Relaxed structures from a DFT study of the reaction N-AlMe2* + NH3 → N-AlMe(NH2)* + CH4 (co-reactant's ligand exchange; following N-H* + AlMe3 → N-AlMe2* + CH4; the grafted Al is bonded to one N and one NH2 of the surface) on AlN(10-10), with one NH2 on each top Al and one H on each top N

They can include metastable forms and reference structures, such as a clean host or a free molecule. Learned potentials proposed many of the starting structures, and made any amorphous part.

A slab (Al49C2H44N61), relaxed in r2SCAN+rVV10 with the first 72 atoms held:
156
Lattice="10.556 0 0 -4.6852 8.7729 0 0 0 30" pbc="T T F"
H 1.182 0.505 6
H 3.919 1.971 6
H 6.657 3.428 6
H -1.161 4.895 6
H 1.577 6.352 6
H 4.315 7.818 6
H 2.739 0.37 6.476
H 5.476 1.83 6.475
H 8.215 3.294 6.476
H 0.396 4.754 6.475
H 3.135 6.218 6.476
H 5.872 7.679 6.476
N 1.778 0.233 6.77
N 4.515 1.695 6.77
N 7.253 3.156 6.771
N -0.566 4.62 6.77
N 2.173 6.081 6.771
N 4.91 7.544 6.77
H 8.093 1.277 7.665
H 0.274 2.738 7.665
H 3.012 4.201 7.665
H 5.75 5.662 7.665
H -2.068 7.125 7.665
H 0.67 8.586 7.665
Al 1.391 0.721 8.49
Al 4.128 2.183 8.49
Al 6.866 3.645 8.49
Al -0.952 5.107 8.49
Al 1.786 6.569 8.49
Al 4.524 8.031 8.49
N 8.298 0.921 8.607
N 0.48 2.384 8.607
N 3.218 3.846 8.607
N 5.956 5.308 8.607
N -1.863 6.77 8.607
N 0.875 8.232 8.607
N 3.023 0.95 9.423
N 5.761 2.412 9.423
N -2.057 3.875 9.423
N 0.681 5.337 9.423
N 3.418 6.799 9.423
N -4.4 8.261 9.423
Al 6.633 0.752 9.457
Al 9.371 2.214 9.457
Al 1.553 3.676 9.457
Al 4.29 5.138 9.457
Al 7.028 6.6 9.457
Al -0.79 8.062 9.457
Al 0.003 0.001 11.213
N 6.924 0.212 11.232
Al 2.741 1.463 11.213
N -0.894 1.674 11.232
Al 5.479 2.925 11.213
N 1.843 3.136 11.232
Al -2.339 4.387 11.213
N 4.581 4.598 11.232
Al 0.398 5.849 11.213
N -3.237 6.06 11.232
Al 3.136 7.311 11.213
N -0.499 7.522 11.232
Al 5.278 0.001 12.131
N 1.648 0.213 12.116
Al 8.016 1.463 12.131
N 4.386 1.676 12.116
Al 0.198 2.925 12.131
N 7.124 3.138 12.116
Al 2.936 4.387 12.131
N -0.694 4.6 12.116
Al 5.673 5.849 12.131
N 2.043 6.062 12.116
Al -2.145 7.311 12.131
N 4.781 7.524 12.116
Al 1.373 0.731 13.908
N 8.293 0.945 13.917
Al 4.109 2.192 13.907
N 0.475 2.404 13.919
Al 6.844 3.653 13.908
N 3.214 3.867 13.918
Al -0.969 5.121 13.907
N 5.954 5.329 13.917
Al 1.767 6.579 13.909
N -1.867 6.793 13.918
Al 4.499 8.042 13.906
N 0.871 8.253 13.921
Al 6.651 0.729 14.819
N 3.02 0.942 14.811
Al 9.384 2.192 14.817
N 5.75 2.402 14.813
Al 1.565 3.657 14.814
N -2.062 3.868 14.801
Al 4.307 5.122 14.811
N 0.673 5.331 14.81
Al -3.511 6.581 14.816
N 3.413 6.794 14.809
Al -0.773 8.037 14.821
N 6.147 8.253 14.803
Al 10.534 0.021 16.573
N 6.936 0.215 16.605
Al 2.739 1.48 16.591
N 9.652 1.672 16.608
Al 5.458 2.937 16.596
N 1.847 3.132 16.603
Al -2.346 4.418 16.57
N 4.588 4.599 16.596
Al 0.427 5.881 16.605
N -3.228 6.07 16.608
Al 3.094 7.306 16.603
N -0.502 7.518 16.612
N 1.641 0.2 17.418
N 7.135 3.137 17.414
N -0.677 4.58 17.418
N 4.787 7.497 17.429
Al 8.008 1.463 17.536
N 4.407 1.633 17.465
Al 0.211 2.895 17.525
Al 2.923 4.421 17.456
Al 5.695 5.821 17.527
N 2.041 6.07 17.492
Al -2.134 7.314 17.535
Al 0.627 8.722 17.521
H 1.476 0.574 18.36
H 4.202 1.867 18.449
H 6.897 3.472 18.356
H -0.83 4.862 18.388
H 4.635 7.774 18.4
N 6.017 5.269 19.245
N 0.993 8.088 19.242
N 8.105 1.167 19.325
N 0.455 2.353 19.263
N 3.039 4.288 19.292
N -1.901 7.075 19.331
Al 1.988 6.246 19.48
H -0.343 1.797 19.57
H 6.968 5.413 19.562
H 6.236 0.026 19.715
H 2.554 3.507 19.713
H 3.983 4.245 19.664
H 8.29 0.323 19.844
H -1.261 6.448 19.796
H 0.122 8.006 19.759
H -2.705 7.189 19.935
H 8.02 1.93 19.981
H 0.561 3.079 19.962
H 5.42 5.562 20.006
H 3.191 0.265 20.305
H 2.234 1.569 20.297
H 4.388 7.348 20.348
N 3.205 1.277 20.426
H -0.26 4.875 20.365
C 0.607 5.447 20.716
C 3.428 6.955 20.703
H 3.458 1.467 21.389
H 1.147 4.763 21.383
H 3.692 6.126 21.372
H 0.204 6.229 21.373
H 3.007 7.731 21.357

A slab (Al49C2H44N61), relaxed in r2SCAN+rVV10 with the first 72 atoms held:
156
Lattice="10.556 0 0 -4.6852 8.7729 0 0 0 30" pbc="T T F"
H 1.182 0.505 6
H 3.919 1.971 6
H 6.657 3.428 6
H -1.161 4.895 6
H 1.577 6.352 6
H 4.315 7.818 6
H 2.739 0.37 6.476
H 5.476 1.83 6.475
H 8.215 3.294 6.476
H 0.396 4.754 6.475
H 3.135 6.218 6.476
H 5.872 7.679 6.476
N 1.778 0.233 6.77
N 4.515 1.695 6.77
N 7.253 3.156 6.771
N -0.566 4.62 6.77
N 2.173 6.081 6.771
N 4.91 7.544 6.77
H 8.093 1.277 7.665
H 0.274 2.738 7.665
H 3.012 4.201 7.665
H 5.75 5.662 7.665
H -2.068 7.125 7.665
H 0.67 8.586 7.665
Al 1.391 0.721 8.49
Al 4.128 2.183 8.49
Al 6.866 3.645 8.49
Al -0.952 5.107 8.49
Al 1.786 6.569 8.49
Al 4.524 8.031 8.49
N 8.298 0.921 8.607
N 0.48 2.384 8.607
N 3.218 3.846 8.607
N 5.956 5.308 8.607
N -1.863 6.77 8.607
N 0.875 8.232 8.607
N 3.023 0.95 9.423
N 5.761 2.412 9.423
N -2.057 3.875 9.423
N 0.681 5.337 9.423
N 3.418 6.799 9.423
N -4.4 8.261 9.423
Al 6.633 0.752 9.457
Al 9.371 2.214 9.457
Al 1.553 3.676 9.457
Al 4.29 5.138 9.457
Al 7.028 6.6 9.457
Al -0.79 8.062 9.457
Al 0.003 0.001 11.213
N 6.924 0.212 11.232
Al 2.741 1.463 11.213
N -0.894 1.674 11.232
Al 5.479 2.925 11.213
N 1.843 3.136 11.232
Al -2.339 4.387 11.213
N 4.581 4.598 11.232
Al 0.398 5.849 11.213
N -3.237 6.06 11.232
Al 3.136 7.311 11.213
N -0.499 7.522 11.232
Al 5.278 0.001 12.131
N 1.648 0.213 12.116
Al 8.016 1.463 12.131
N 4.386 1.676 12.116
Al 0.198 2.925 12.131
N 7.124 3.138 12.116
Al 2.936 4.387 12.131
N -0.694 4.6 12.116
Al 5.673 5.849 12.131
N 2.043 6.062 12.116
Al -2.145 7.311 12.131
N 4.781 7.524 12.116
Al 1.37 0.732 13.904
N 8.295 0.943 13.916
Al 4.107 2.193 13.902
N 0.479 2.408 13.921
Al 6.846 3.657 13.902
N 3.212 3.868 13.92
Al -0.964 5.121 13.911
N 5.948 5.33 13.919
Al 1.765 6.579 13.913
N -1.865 6.792 13.917
Al 4.496 8.04 13.908
N 0.872 8.253 13.921
Al 6.655 0.727 14.818
N 3.019 0.94 14.8
Al -1.169 2.195 14.813
N 5.755 2.401 14.796
Al 1.567 3.662 14.826
N -2.061 3.868 14.795
Al 4.299 5.122 14.819
N 0.678 5.336 14.829
Al -3.513 6.582 14.811
N 3.404 6.794 14.823
Al -0.772 8.034 14.822
N 6.143 8.252 14.795
Al 10.542 0.022 16.567
N 6.937 0.21 16.613
Al 2.721 1.491 16.571
N 9.655 1.674 16.602
Al 5.453 2.955 16.56
N 1.843 3.152 16.617
Al -2.344 4.42 16.564
N 4.573 4.609 16.606
Al 0.432 5.86 16.637
N -3.228 6.07 16.595
Al 3.098 7.295 16.622
N -0.486 7.511 16.617
N 1.655 0.19 17.393
N 4.397 1.65 17.409
N 7.12 3.139 17.39
N -0.686 4.564 17.436
N 4.793 7.502 17.428
Al 8.017 1.48 17.52
Al 0.211 2.887 17.544
Al 5.701 5.822 17.523
Al -2.134 7.308 17.529
Al 0.601 8.764 17.49
Al 2.939 4.393 17.551
N 2.044 6.07 17.59
H 1.432 0.595 18.32
H 4.179 2.012 18.347
H 6.892 3.492 18.329
H -0.898 4.894 18.383
H 4.649 7.77 18.402
N 0.561 2.236 19.215
N 3.36 3.78 19.242
N 6.076 5.276 19.231
N 8.088 1.252 19.332
N -1.886 6.835 19.27
N 0.994 8.317 19.268
H 6.435 0.214 19.508
H 4.313 4.017 19.512
H 7.042 5.427 19.509
Al 1.845 6.581 19.464
H -0.99 6.85 19.732
H -0.227 2.08 19.83
H 1.316 2.636 19.754
H 8.601 0.569 19.868
H 7.937 2.059 19.923
H 0.23 8.557 19.913
H 2.769 4.054 20.018
H 5.497 5.561 20.009
H -2.576 7.102 19.959
H 4.385 7.383 20.242
H -0.056 4.786 20.257
H 3.494 1.903 20.478
C 3.449 6.947 20.604
H 2.609 0.571 20.74
C 0.713 5.448 20.656
N 3.515 0.986 20.926
H 3.734 6.031 21.134
H 1.356 4.82 21.285
H 0.209 6.119 21.365
H 3.084 7.63 21.384
H 3.568 1.142 21.926

A slab (Al49C2H44N61), relaxed in r2SCAN+rVV10 with the first 72 atoms held:
156
Lattice="10.556 0 0 -4.6852 8.7729 0 0 0 30" pbc="T T F"
H 1.182 0.505 6
H 3.919 1.971 6
H 6.657 3.428 6
H -1.161 4.895 6
H 1.577 6.352 6
H 4.315 7.818 6
H 2.739 0.37 6.476
H 5.476 1.83 6.475
H 8.215 3.294 6.476
H 0.396 4.754 6.475
H 3.135 6.218 6.476
H 5.872 7.679 6.476
N 1.778 0.233 6.77
N 4.515 1.695 6.77
N 7.253 3.156 6.771
N -0.566 4.62 6.77
N 2.173 6.081 6.771
N 4.91 7.544 6.77
H 8.093 1.277 7.665
H 0.274 2.738 7.665
H 3.012 4.201 7.665
H 5.75 5.662 7.665
H -2.068 7.125 7.665
H 0.67 8.586 7.665
Al 1.391 0.721 8.49
Al 4.128 2.183 8.49
Al 6.866 3.645 8.49
Al -0.952 5.107 8.49
Al 1.786 6.569 8.49
Al 4.524 8.031 8.49
N 8.298 0.921 8.607
N 0.48 2.384 8.607
N 3.218 3.846 8.607
N 5.956 5.308 8.607
N -1.863 6.77 8.607
N 0.875 8.232 8.607
N 3.023 0.95 9.423
N 5.761 2.412 9.423
N -2.057 3.875 9.423
N 0.681 5.337 9.423
N 3.418 6.799 9.423
N -4.4 8.261 9.423
Al 6.633 0.752 9.457
Al 9.371 2.214 9.457
Al 1.553 3.676 9.457
Al 4.29 5.138 9.457
Al 7.028 6.6 9.457
Al -0.79 8.062 9.457
Al 0.003 0.001 11.213
N 6.924 0.212 11.232
Al 2.741 1.463 11.213
N -0.894 1.674 11.232
Al 5.479 2.925 11.213
N 1.843 3.136 11.232
Al -2.339 4.387 11.213
N 4.581 4.598 11.232
Al 0.398 5.849 11.213
N -3.237 6.06 11.232
Al 3.136 7.311 11.213
N -0.499 7.522 11.232
Al 5.278 0.001 12.131
N 1.648 0.213 12.116
Al 8.016 1.463 12.131
N 4.386 1.676 12.116
Al 0.198 2.925 12.131
N 7.124 3.138 12.116
Al 2.936 4.387 12.131
N -0.694 4.6 12.116
Al 5.673 5.849 12.131
N 2.043 6.062 12.116
Al -2.145 7.311 12.131
N 4.781 7.524 12.116
Al 1.369 0.733 13.904
N 8.294 0.941 13.918
Al 4.109 2.195 13.902
N 0.476 2.407 13.921
Al 6.847 3.656 13.904
N 3.213 3.869 13.919
Al -0.965 5.122 13.909
N 5.949 5.329 13.919
Al 1.767 6.58 13.913
N -1.867 6.791 13.915
Al 4.497 8.038 13.911
N 0.872 8.253 13.919
Al 6.653 0.725 14.82
N 3.018 0.943 14.798
Al 9.384 2.191 14.818
N 5.755 2.401 14.798
Al 1.567 3.662 14.821
N -2.057 3.868 14.795
Al 4.301 5.122 14.822
N 0.677 5.336 14.823
Al -3.513 6.58 14.813
N 3.406 6.794 14.827
Al -0.776 8.037 14.815
N 6.146 8.252 14.8
Al 10.541 0.018 16.571
N 6.928 0.199 16.615
Al 2.728 1.498 16.567
N 9.65 1.666 16.61
Al 5.461 2.953 16.568
N 1.84 3.15 16.611
Al -2.35 4.412 16.564
N 4.571 4.608 16.609
Al 0.425 5.874 16.62
N -3.229 6.065 16.595
Al 3.102 7.293 16.63
N -0.502 7.516 16.603
N 1.655 0.212 17.398
N 4.398 1.651 17.413
N 7.133 3.123 17.39
N -0.684 4.575 17.425
N 4.803 7.496 17.438
Al 8.002 1.461 17.533
Al 0.206 2.89 17.53
Al 2.932 4.396 17.542
Al 5.705 5.807 17.539
Al -2.154 7.307 17.531
Al 0.587 8.759 17.484
N 2.034 6.07 17.58
H 4.213 2.049 18.346
H 6.919 3.547 18.312
H 1.482 0.555 18.35
H -0.831 4.871 18.392
H 4.666 7.766 18.413
N 3.207 3.714 19.228
N 6.046 5.16 19.206
N 8.044 1.155 19.334
N 0.443 2.306 19.266
N -2.088 7.025 19.311
N 0.889 8.262 19.272
H -0.342 1.722 19.546
H 2.449 3.114 19.533
Al 1.748 6.519 19.452
H 6.226 0.195 19.637
H 5.344 4.67 19.739
H 6.595 5.755 19.814
H -1.774 6.206 19.806
H 0.031 8.311 19.821
H 8.368 0.353 19.854
H -1.98 7.821 19.933
H 8.04 1.952 19.958
H 0.507 3.023 19.979
H 3.416 4.332 20.001
H 4.313 7.149 20.234
H -0.31 4.88 20.264
H 2.094 1.252 20.59
C 0.557 5.435 20.631
C 3.335 6.857 20.624
H 3.611 1.723 20.915
N 2.985 0.926 20.967
H 1.164 4.716 21.194
H 3.542 5.979 21.249
H 3.028 7.635 21.337
H 0.162 6.136 21.379
H 2.837 0.726 21.95

A slab (Al49C2H44N61), relaxed in r2SCAN+rVV10 with the first 72 atoms held:
156
Lattice="10.556 0 0 -4.6852 8.7729 0 0 0 30" pbc="T T F"
H 1.182 0.505 6
H 3.92 1.971 6
H 6.657 3.428 6
H -1.161 4.895 6
H 1.577 6.352 6
H 4.315 7.818 6
H 2.739 0.37 6.476
H 5.476 1.83 6.475
H 8.215 3.294 6.476
H 0.396 4.754 6.476
H 3.135 6.218 6.476
H 5.872 7.679 6.476
N 1.778 0.233 6.77
N 4.515 1.695 6.77
N 7.253 3.156 6.77
N -0.566 4.62 6.77
N 2.173 6.081 6.771
N 4.91 7.544 6.77
H 8.093 1.277 7.665
H 0.274 2.738 7.665
H 3.012 4.201 7.665
H 5.75 5.662 7.665
H -2.068 7.125 7.665
H 0.67 8.586 7.665
Al 1.391 0.721 8.49
Al 4.128 2.183 8.49
Al 6.866 3.645 8.49
Al -0.952 5.107 8.49
Al 1.786 6.569 8.49
Al 4.524 8.031 8.49
N 8.298 0.921 8.608
N 0.48 2.384 8.607
N 3.218 3.846 8.607
N 5.956 5.308 8.607
N -1.863 6.77 8.607
N 0.875 8.232 8.607
N 3.023 0.95 9.423
N 5.761 2.412 9.423
N -2.057 3.875 9.423
N 0.681 5.337 9.423
N 3.418 6.799 9.423
N -4.4 8.261 9.423
Al 6.633 0.752 9.457
Al 9.371 2.214 9.457
Al 1.553 3.676 9.457
Al 4.29 5.138 9.457
Al 7.028 6.6 9.457
Al -0.79 8.062 9.457
Al 0.003 0.001 11.213
N 6.924 0.212 11.232
Al 2.741 1.463 11.213
N -0.894 1.674 11.232
Al 5.479 2.925 11.213
N 1.844 3.136 11.232
Al -2.339 4.387 11.213
N 4.581 4.598 11.232
Al 0.398 5.849 11.213
N -3.237 6.06 11.232
Al 3.136 7.311 11.213
N -0.499 7.522 11.232
Al 5.278 0.001 12.131
N 1.648 0.214 12.116
Al 8.016 1.463 12.131
N 4.386 1.676 12.116
Al 0.198 2.925 12.131
N 7.124 3.138 12.116
Al 2.936 4.387 12.131
N -0.694 4.6 12.116
Al 5.673 5.849 12.131
N 2.043 6.062 12.116
Al -2.145 7.311 12.131
N 4.781 7.524 12.116
Al 1.37 0.731 13.904
N 8.294 0.943 13.915
Al 4.108 2.194 13.902
N 0.478 2.408 13.919
Al 6.846 3.657 13.904
N 3.213 3.869 13.92
Al -0.965 5.121 13.911
N 5.949 5.33 13.922
Al 1.765 6.58 13.913
N -1.865 6.791 13.919
Al 4.497 8.039 13.909
N 0.871 8.253 13.92
Al 6.653 0.729 14.815
N 3.02 0.941 14.798
Al -1.171 2.194 14.814
N 5.754 2.405 14.798
Al 1.567 3.661 14.822
N -2.06 3.87 14.8
Al 4.3 5.123 14.821
N 0.676 5.336 14.827
Al -3.51 6.58 14.818
N 3.404 6.793 14.823
Al -0.773 8.035 14.821
N 6.146 8.249 14.795
Al 10.541 0.023 16.565
N 6.933 0.212 16.604
Al 2.724 1.492 16.568
N 9.656 1.672 16.596
Al 5.454 2.955 16.567
N 1.844 3.151 16.609
Al -2.347 4.411 16.572
N 4.574 4.611 16.612
Al 0.429 5.866 16.63
N -3.221 6.067 16.611
Al 3.097 7.301 16.621
N -0.489 7.513 16.615
N 1.653 0.198 17.39
N 4.397 1.651 17.413
N 7.118 3.132 17.399
N -0.685 4.566 17.438
N 4.793 7.502 17.426
Al 8.025 1.47 17.532
Al 0.216 2.877 17.54
Al 2.93 4.396 17.541
Al 5.699 5.825 17.53
Al -2.135 7.324 17.533
Al 0.609 8.771 17.484
N 2.039 6.073 17.58
H 1.42 0.612 18.312
H 4.169 2.026 18.346
H 6.927 3.468 18.35
H -0.834 4.832 18.412
H 4.632 7.787 18.393
N 0.563 2.23 19.205
N 3.346 3.787 19.227
N 8.22 1.266 19.315
N 6.05 5.306 19.266
N -1.905 7.12 19.335
N 0.855 8.244 19.272
H 4.267 4.082 19.532
Al 1.821 6.557 19.452
H 6.968 5.639 19.552
H -0.094 8.098 19.64
H 1.353 2.548 19.746
H 5.98 0.211 19.819
H 8.702 0.533 19.81
H -0.242 2.098 19.805
H 7.496 1.625 19.93
H -1.422 6.403 19.855
H 2.717 3.955 20.002
H 5.411 5.646 19.976
H -2.56 7.573 19.958
H -0.122 4.76 20.23
H 4.323 7.364 20.269
H 6.012 3.344 20.614
C 0.657 5.421 20.62
C 3.382 6.945 20.632
H 4.767 2.348 20.904
N 5.777 2.418 20.973
H 1.277 4.77 21.248
H 3.648 6.038 21.19
H 0.173 6.106 21.33
H 3.014 7.655 21.385
H 6.012 2.411 21.959

A slab (Al49C2H41N60), relaxed in r2SCAN+rVV10 with the first 72 atoms held:
152
Lattice="10.556 0 0 -4.6852 8.7729 0 0 0 30" pbc="T T F"
H 1.182 0.505 6
H 3.92 1.971 6
H 6.657 3.428 6
H -1.161 4.895 6
H 1.577 6.352 6
H 4.315 7.818 6
H 2.739 0.37 6.476
H 5.476 1.83 6.475
H 8.215 3.294 6.476
H 0.396 4.754 6.476
H 3.135 6.218 6.476
H 5.872 7.679 6.476
N 1.778 0.233 6.77
N 4.515 1.695 6.77
N 7.253 3.156 6.77
N -0.566 4.62 6.77
N 2.173 6.081 6.771
N 4.91 7.544 6.77
H 8.093 1.277 7.665
H 0.274 2.738 7.665
H 3.012 4.201 7.665
H 5.75 5.662 7.665
H -2.068 7.125 7.665
H 0.67 8.586 7.665
Al 1.391 0.721 8.49
Al 4.128 2.183 8.49
Al 6.866 3.645 8.49
Al -0.952 5.107 8.49
Al 1.786 6.569 8.49
Al 4.524 8.031 8.49
N 8.298 0.921 8.608
N 0.48 2.384 8.607
N 3.218 3.846 8.607
N 5.956 5.308 8.607
N -1.863 6.77 8.607
N 0.875 8.232 8.607
N 3.023 0.95 9.423
N 5.761 2.412 9.423
N -2.057 3.875 9.423
N 0.681 5.337 9.423
N 3.418 6.799 9.423
N -4.4 8.261 9.423
Al 6.633 0.752 9.457
Al 9.371 2.214 9.457
Al 1.553 3.676 9.457
Al 4.29 5.138 9.457
Al 7.028 6.6 9.457
Al -0.79 8.062 9.457
Al 0.003 0.001 11.213
N 6.924 0.212 11.232
Al 2.741 1.463 11.213
N -0.894 1.674 11.232
Al 5.479 2.925 11.213
N 1.844 3.136 11.232
Al -2.339 4.387 11.213
N 4.581 4.598 11.232
Al 0.398 5.849 11.213
N -3.237 6.06 11.232
Al 3.136 7.311 11.213
N -0.499 7.522 11.232
Al 5.278 0.001 12.131
N 1.648 0.214 12.116
Al 8.016 1.463 12.131
N 4.386 1.676 12.116
Al 0.198 2.925 12.131
N 7.124 3.138 12.116
Al 2.936 4.387 12.131
N -0.694 4.6 12.116
Al 5.673 5.849 12.131
N 2.043 6.062 12.116
Al -2.145 7.311 12.131
N 4.781 7.524 12.116
Al 1.374 0.736 13.906
N 8.297 0.948 13.918
Al 4.11 2.197 13.905
N 0.476 2.406 13.924
Al 6.844 3.654 13.908
N 3.212 3.867 13.922
Al -0.972 5.119 13.906
N 5.949 5.326 13.921
Al 1.771 6.573 13.914
N -1.873 6.791 13.917
Al 4.501 8.044 13.903
N 0.873 8.251 13.919
Al 6.655 0.725 14.816
N 3.024 0.941 14.806
Al -1.171 2.196 14.82
N 5.756 2.401 14.809
Al 1.566 3.665 14.829
N -2.065 3.87 14.81
Al 4.297 5.122 14.829
N 0.66 5.328 14.8
Al 7.036 6.578 14.809
N 3.424 6.802 14.796
Al -0.772 8.034 14.808
N -4.405 8.256 14.804
Al 10.537 0.032 16.568
N 6.931 0.209 16.604
Al 2.737 1.5 16.575
N 9.646 1.675 16.62
Al 5.456 2.946 16.583
N 1.842 3.134 16.617
Al -2.349 4.41 16.581
N 4.581 4.595 16.616
Al 0.457 5.865 16.61
N -3.239 6.066 16.61
Al 3.089 7.279 16.604
N -0.509 7.511 16.603
N 1.656 0.206 17.415
N 4.41 1.628 17.446
N 7.13 3.127 17.43
N -0.686 4.585 17.443
N 2.051 6.061 17.437
N 4.799 7.512 17.43
Al 7.999 1.447 17.535
Al 0.214 2.898 17.535
Al 5.673 5.819 17.529
Al -2.149 7.32 17.462
Al 0.609 8.731 17.484
Al 2.897 4.445 17.561
H 1.447 0.624 18.336
H 4.249 2.031 18.379
H 6.949 3.498 18.37
H -0.788 4.842 18.426
H 4.629 7.784 18.398
H 1.452 7.281 19.009
N 0.428 2.268 19.247
N 3.23 3.756 19.249
N 8.003 1.091 19.338
N 5.951 5.277 19.265
N -2.027 6.99 19.349
N 0.85 8.09 19.256
H 2.679 2.957 19.539
H -2.372 6.048 19.547
H -0.4 1.8 19.604
H 5.282 4.567 19.56
H 1.48 8.77 19.694
H 8.385 0.293 19.826
H -2.751 7.587 19.753
H 7.981 1.86 19.996
H 0.759 2.878 19.983
H 3.201 4.405 20.028
H 6.025 5.929 20.036
H 0.672 5.105 20.357
Al -0.465 7.411 20.475
H 3.201 0.938 21.065
C 0.192 5.684 21.157
C 3.615 0.1 21.64
H -0.585 5.048 21.595
H 0.956 5.813 21.932
H 4.425 0.518 22.247
H -1.851 8.565 22.344

A slab (Al49CH40N61), relaxed in r2SCAN+rVV10 with the first 72 atoms held:
151
Lattice="10.556 0 0 -4.6852 8.7729 0 0 0 30" pbc="T T F"
H 1.182 0.505 6
H 3.919 1.971 6
H 6.657 3.428 6
H -1.161 4.895 6
H 1.577 6.352 6
H 4.315 7.818 6
H 2.739 0.37 6.476
H 5.476 1.83 6.475
H 8.215 3.294 6.476
H 0.396 4.754 6.475
H 3.135 6.218 6.476
H 5.872 7.679 6.476
N 1.778 0.233 6.77
N 4.515 1.695 6.77
N 7.253 3.156 6.771
N -0.566 4.62 6.77
N 2.173 6.081 6.771
N 4.91 7.544 6.77
H 8.093 1.277 7.665
H 0.274 2.738 7.665
H 3.012 4.201 7.665
H 5.75 5.662 7.665
H -2.068 7.125 7.665
H 0.67 8.586 7.665
Al 1.391 0.721 8.49
Al 4.128 2.183 8.49
Al 6.866 3.645 8.49
Al -0.952 5.107 8.49
Al 1.786 6.569 8.49
Al 4.524 8.031 8.49
N 8.298 0.921 8.607
N 0.48 2.384 8.607
N 3.218 3.846 8.607
N 5.956 5.308 8.607
N -1.863 6.77 8.607
N 0.875 8.232 8.607
N 3.023 0.95 9.423
N 5.761 2.412 9.423
N -2.057 3.875 9.423
N 0.681 5.337 9.423
N 3.418 6.799 9.423
N -4.4 8.261 9.423
Al 6.633 0.752 9.457
Al 9.371 2.214 9.457
Al 1.553 3.676 9.457
Al 4.29 5.138 9.457
Al 7.028 6.6 9.457
Al -0.79 8.062 9.457
Al 0.003 0.001 11.213
N 6.924 0.212 11.232
Al 2.741 1.463 11.213
N -0.894 1.674 11.232
Al 5.479 2.925 11.213
N 1.843 3.136 11.232
Al -2.339 4.387 11.213
N 4.581 4.598 11.232
Al 0.398 5.849 11.213
N -3.237 6.06 11.232
Al 3.136 7.311 11.213
N -0.499 7.522 11.232
Al 5.278 0.001 12.131
N 1.648 0.213 12.116
Al 8.016 1.463 12.131
N 4.386 1.676 12.116
Al 0.198 2.925 12.131
N 7.124 3.138 12.116
Al 2.936 4.387 12.131
N -0.694 4.6 12.116
Al 5.673 5.849 12.131
N 2.043 6.062 12.116
Al -2.145 7.311 12.131
N 4.781 7.524 12.116
Al 1.368 0.732 13.905
N 8.294 0.942 13.917
Al 4.109 2.193 13.901
N 0.476 2.407 13.921
Al 6.847 3.657 13.903
N 3.213 3.867 13.919
Al -0.966 5.122 13.908
N 5.95 5.33 13.921
Al 1.767 6.58 13.911
N -1.867 6.792 13.917
Al 4.498 8.039 13.91
N 0.871 8.252 13.92
Al 6.655 0.724 14.819
N 3.02 0.94 14.798
Al 9.383 2.193 14.819
N 5.756 2.401 14.795
Al 1.567 3.66 14.821
N -2.058 3.871 14.796
Al 4.3 5.122 14.82
N 0.676 5.335 14.822
Al -3.513 6.584 14.816
N 3.406 6.792 14.821
Al -0.775 8.034 14.819
N 6.144 8.254 14.802
Al 10.531 0.02 16.577
N 6.932 0.197 16.61
Al 2.726 1.493 16.566
N 9.645 1.671 16.608
Al 5.459 2.953 16.561
N 1.838 3.145 16.61
Al -2.348 4.421 16.564
N 4.572 4.606 16.607
Al 0.431 5.869 16.619
N -3.224 6.076 16.605
Al 3.11 7.291 16.624
N -0.496 7.512 16.615
N 1.647 0.212 17.399
N 4.401 1.649 17.409
N 7.132 3.132 17.38
N -0.685 4.58 17.431
N 4.802 7.494 17.437
Al 7.999 1.462 17.538
Al 0.203 2.887 17.533
Al 2.933 4.381 17.545
Al 5.7 5.813 17.53
Al -2.146 7.326 17.536
Al 0.601 8.763 17.485
N 2.043 6.058 17.566
H 1.468 0.606 18.335
H 4.227 2.051 18.343
H 6.926 3.513 18.314
H -0.841 4.849 18.404
H 4.612 7.743 18.416
N 0.436 2.267 19.241
N 3.231 3.698 19.226
N 5.96 5.225 19.229
N 8.013 1.142 19.325
N -1.97 7.147 19.341
N 0.864 8.233 19.271
Al 1.792 6.531 19.416
H 2.566 2.999 19.54
H -0.341 1.69 19.554
H 6.114 0.189 19.717
H 5.42 4.501 19.679
H -0.056 8.161 19.713
H 8.227 0.249 19.765
H 6.662 5.601 19.848
H -1.549 6.408 19.883
H -2.619 7.642 19.939
H 8.133 1.893 19.991
H 0.647 2.904 19.997
H 3.415 4.304 20.015
H 4.251 6.411 20.028
N 3.411 6.965 20.18
H -0.209 4.885 20.285
C 0.653 5.453 20.646
H 1.277 4.73 21.183
H 3.384 7.177 21.172
H 0.265 6.137 21.413
